Relaxed structures from a DFT study of these cases:
- Mo in place of one Nb atom in the top plane of the Nb(110) surface
- Mo in place of one Nb atom 2.2 Å below the Nb(110) surface
- Mo in place of one Nb atom 4.6 Å below the Nb(110) surface

They can include metastable forms, forms that only their symmetry keeps from distorting, and reference structures, such as a clean host or a free molecule. Many lattices were held, and may come from another functional. Learned potentials proposed many of the starting structures, and made any amorphous part.

A slab (1 Mo and 47 Nb atoms), relaxed in rev-vdW-DF2 with the first 16 atoms held:
48
Lattice="8.0564 0 0 -2.6855 7.5957 0 0 0 25.1" pbc="T T F"
Nb 4.028 0 5.5
Nb 6.714 0.949 5.5
Nb 1.343 1.899 5.5
Nb 4.028 2.848 5.5
Nb -1.343 3.798 5.5
Nb 1.343 4.747 5.5
Nb 4.028 5.697 5.5
Nb -1.343 6.646 5.5
Nb 0 0 7.826
Nb 2.686 0.949 7.826
Nb 5.371 1.899 7.826
Nb 0 2.848 7.826
Nb 2.686 3.798 7.826
Nb 5.371 4.747 7.826
Nb 0 5.697 7.826
Nb 2.686 6.646 7.826
Nb 4.03 2.847 10.149
Nb 1.343 4.746 10.149
Nb 6.714 0.949 10.152
Nb 1.344 1.899 10.151
Nb -1.342 3.797 10.157
Nb 4.028 5.694 10.151
Nb -1.341 6.645 10.152
Nb 1.344 7.594 10.157
Nb 2.69 0.943 12.47
Nb 5.373 1.894 12.474
Nb 0 2.845 12.47
Nb 2.688 3.793 12.473
Nb 5.375 4.741 12.47
Nb 0.002 5.692 12.474
Nb 2.686 6.642 12.47
Nb -2.683 7.591 12.458
Nb 6.728 0.935 14.807
Nb 1.358 1.905 14.795
Nb 4.04 2.836 14.809
Nb -1.337 3.79 14.815
Nb 1.341 4.744 14.808
Nb 4.023 5.674 14.795
Nb -1.347 6.645 14.807
Nb 1.348 7.587 14.815
Mo -2.678 7.585 16.916
Nb 5.374 1.891 17.045
Nb 2.692 3.787 17.038
Nb 0.011 5.683 17.045
Nb 2.648 0.922 17.051
Nb 0.006 2.79 17.051
Nb 5.381 4.787 17.051
Nb 2.738 6.655 17.051

A slab (1 Mo and 47 Nb atoms), relaxed in rev-vdW-DF2 with the first 16 atoms held:
48
Lattice="8.0564 0 0 -2.6855 7.5957 0 0 0 25.1" pbc="T T F"
Nb 4.028 0 5.5
Nb 6.714 0.949 5.5
Nb 1.343 1.899 5.5
Nb 4.028 2.848 5.5
Nb -1.343 3.798 5.5
Nb 1.343 4.747 5.5
Nb 4.028 5.697 5.5
Nb -1.343 6.646 5.5
Nb 0 0 7.826
Nb 2.686 0.949 7.826
Nb 5.371 1.899 7.826
Nb 0 2.848 7.826
Nb 2.686 3.798 7.826
Nb 5.371 4.747 7.826
Nb 0 5.697 7.826
Nb 2.686 6.646 7.826
Nb 1.344 1.898 10.143
Nb 6.713 0.946 10.152
Nb 4.031 2.85 10.153
Nb -1.343 3.798 10.154
Nb 1.345 4.749 10.152
Nb 4.029 5.696 10.154
Nb -1.343 6.643 10.153
Nb 1.345 7.594 10.154
Nb 0.009 0.004 12.464
Nb 2.694 0.941 12.464
Nb 5.374 1.895 12.466
Nb -0.002 2.848 12.463
Nb 2.683 3.785 12.464
Nb 5.357 4.755 12.5
Nb 0.003 5.692 12.466
Nb 2.706 6.63 12.499
Nb 6.719 0.918 14.79
Nb 1.35 1.891 14.789
Nb 4.037 2.865 14.79
Nb -1.332 3.788 14.786
Nb 1.372 4.749 14.791
Mo 4.036 5.689 14.793
Nb -1.357 6.629 14.79
Nb 1.347 7.59 14.786
Nb 2.703 0.935 17.015
Nb 5.381 1.89 17.023
Nb 0.001 2.845 17.015
Nb 2.69 3.782 17.043
Nb 5.349 4.761 16.991
Nb 0.01 5.688 17.023
Nb 2.728 6.614 16.991
Nb -2.671 7.594 17.042

A slab (1 Mo and 47 Nb atoms), relaxed in rev-vdW-DF2 with the first 16 atoms held:
48
Lattice="8.0564 0 0 -2.6855 7.5957 0 0 0 25.1" pbc="T T F"
Nb 4.028 0 5.5
Nb 6.714 0.949 5.5
Nb 1.343 1.899 5.5
Nb 4.028 2.848 5.5
Nb -1.343 3.798 5.5
Nb 1.343 4.747 5.5
Nb 4.028 5.697 5.5
Nb -1.343 6.646 5.5
Nb 0 0 7.826
Nb 2.686 0.949 7.826
Nb 5.371 1.899 7.826
Nb 0 2.848 7.826
Nb 2.686 3.798 7.826
Nb 5.371 4.747 7.826
Nb 0 5.697 7.826
Nb 2.686 6.646 7.826
Nb 1.343 1.897 10.146
Nb -1.336 3.805 10.142
Nb 1.348 4.742 10.15
Nb 4.029 5.695 10.146
Nb -1.348 6.648 10.149
Nb 1.337 7.586 10.142
Nb 6.694 0.962 10.177
Nb 4.049 2.833 10.177
Mo 5.373 1.895 12.445
Nb 2.676 3.802 12.449
Nb -2.672 7.584 12.45
Nb 2.72 0.964 12.451
Nb -0.03 2.825 12.451
Nb 5.366 4.707 12.451
Nb 0.002 5.693 12.457
Nb 2.695 6.679 12.451
Nb 6.702 0.954 14.743
Nb 4.05 2.829 14.743
Nb 1.348 1.892 14.772
Nb -1.335 3.795 14.779
Nb 1.352 4.737 14.77
Nb 4.033 5.69 14.772
Nb -1.342 6.642 14.77
Nb 1.345 7.584 14.779
Nb 2.697 0.947 17.013
Nb 5.377 1.888 17.013
Nb 0.001 2.831 17.014
Nb 2.687 3.79 17.003
Nb 5.372 4.73 17.013
Nb 0.006 5.686 17.019
Nb 2.696 6.643 17.014
Nb -2.676 7.582 17.003
